Relaxed structures: Zn0.5625Cd0.4375Se/Zn0.6875Cd0.3125S0.3125Se0.6875 on Zn0.625Cd0.375Se(001)

Each layer is strained to the substrate's lattice, and an alloy is one quasirandom cell.

Bulk Zn0.6875Cd0.3125S0.3125Se0.6875, strained in its (001) plane (5 Cd, 5 S, 11 Se and 11 Zn atoms), relaxed in r2SCAN+rVV10:
32
Lattice="8.235 0 0 0 8.235 0 0 0 11.0926" pbc="T T T"
Zn 0.008 8.206 0.497
Cd 4.117 0.037 0.557
Zn 4.176 4.096 0.606
Cd 8.178 4.136 0.578
Se 2.157 4.217 2.011
S 6.068 4.229 2.011
Se 1.931 8.124 1.993
Se 6.31 8.134 2.001
Cd 6.207 2.118 3.417
Zn 6.194 6.123 3.423
Cd 2.027 2.044 3.459
Zn 2.033 6.185 3.479
Se 4.123 6.272 4.793
Se 8.229 6.135 4.893
Se 4.128 1.978 4.993
Se 8.227 2.079 5.082
Zn 4.123 8.191 6.322
Zn 8.231 8.193 6.314
Zn 0.07 4.144 6.382
Cd 4.056 4.183 6.408
Se 2.063 8.23 7.686
Se 6.172 8.232 7.686
S 1.924 4.114 7.799
Se 6.307 4.114 7.777
Zn 1.972 6.137 8.999
Zn 6.259 6.199 9.04
Zn 6.198 2.036 9.095
Zn 2.033 2.097 9.053
Se 4.113 6.058 10.238
S 0.004 1.949 10.324
S 4.117 2.193 10.286
S 0.006 6.276 10.279

A superlattice of the two layers (20 Cd, 6 S, 42 Se and 28 Zn atoms), relaxed in r2SCAN:
96
Lattice="8.235 0 0 0 8.235 0 0 0 34.2935" pbc="T T T"
Zn 0.003 8.186 0.683
Zn 4.099 8.195 0.7
Zn 0.019 4.154 0.798
Cd 4.086 4.17 0.762
Se 6.17 8.183 1.997
Se 2.049 0.048 2.064
Se 6.271 4.145 2.202
Se 1.953 4.03 2.286
Zn 2.03 1.965 3.609
Cd 6.173 1.976 3.66
Cd 2.041 6.236 3.705
Cd 6.181 6.244 3.745
Se 0.117 1.908 5.128
Se 3.974 1.924 5.108
Se 0.004 6.268 5.336
Se 4.1 6.27 5.316
Zn 0.031 0.035 6.687
Zn 4.065 0.043 6.685
Cd 0.047 4.024 6.675
Cd 4.058 4.032 6.678
Se 6.176 0.124 7.974
Se 2.037 0.005 8.104
Se 6.172 3.995 8.216
Se 2.05 4.115 8.353
Zn 2.032 1.983 9.558
Zn 6.202 1.98 9.559
Zn 2.031 6.254 9.566
Cd 6.205 6.252 9.557
Se 4.113 1.914 10.84
Se 0.004 2.008 10.943
Se 3.999 6.297 10.986
Se 0.119 6.202 11.085
Zn 0.04 4.058 12.313
Cd 4.056 4.054 12.339
Zn 0.045 0.039 12.415
Zn 4.07 0.044 12.382
Se 6.16 0.039 13.655
Se 6.289 4.088 13.699
Se 2.077 0.146 13.825
Se 1.924 3.964 13.864
Cd 6.185 6.195 15.226
Cd 6.179 2.051 15.34
Cd 2.059 6.176 15.253
Zn 2.038 2.05 15.381
Se 4.022 2.211 16.844
Se 4.138 6.062 16.828
Se 8.224 6.273 16.837
Se 0.086 1.955 16.865
Cd 4.128 0.005 18.276
Cd 8.189 4.137 18.34
Zn 0.019 8.204 18.279
Zn 4.162 4.168 18.351
S 6.06 4.248 19.739
Se 1.955 8.12 19.732
Se 6.306 8.153 19.734
Se 2.165 4.249 19.764
Cd 6.2 2.14 21.142
Zn 6.198 6.14 21.141
Cd 2.049 2.054 21.17
Zn 2.037 6.201 21.226
Se 4.135 6.288 22.511
Se 8.228 6.145 22.608
Se 4.132 1.991 22.714
Se 0.004 2.089 22.774
Zn 0.01 8.207 24.003
Zn 4.137 8.204 24.027
Zn 0.078 4.148 24.076
Cd 4.065 4.201 24.112
Se 2.072 0.003 25.371
Se 6.188 0.005 25.369
S 1.929 4.118 25.483
Se 6.317 4.116 25.464
Zn 2.037 2.101 26.728
Zn 1.976 6.143 26.67
Zn 6.263 6.204 26.71
Zn 6.202 2.038 26.764
S 4.123 2.196 27.943
Se 4.118 6.063 27.892
S 0.011 6.284 27.932
S 0.008 1.953 27.982
Zn 0.018 8.209 29.234
Cd 4.118 0.041 29.298
Zn 4.192 4.099 29.337
Cd 8.182 4.143 29.307
Se 2.164 4.217 30.717
S 6.076 4.239 30.732
Se 1.931 8.128 30.721
Se 6.318 8.13 30.715
Cd 6.213 2.116 32.105
Zn 6.195 6.132 32.135
Cd 2.008 2.057 32.167
Zn 2.033 6.172 32.174
Se 4.114 6.273 33.475
Se 0.001 6.124 33.584
Se 4.129 1.968 33.657
Se 8.21 2.092 33.784
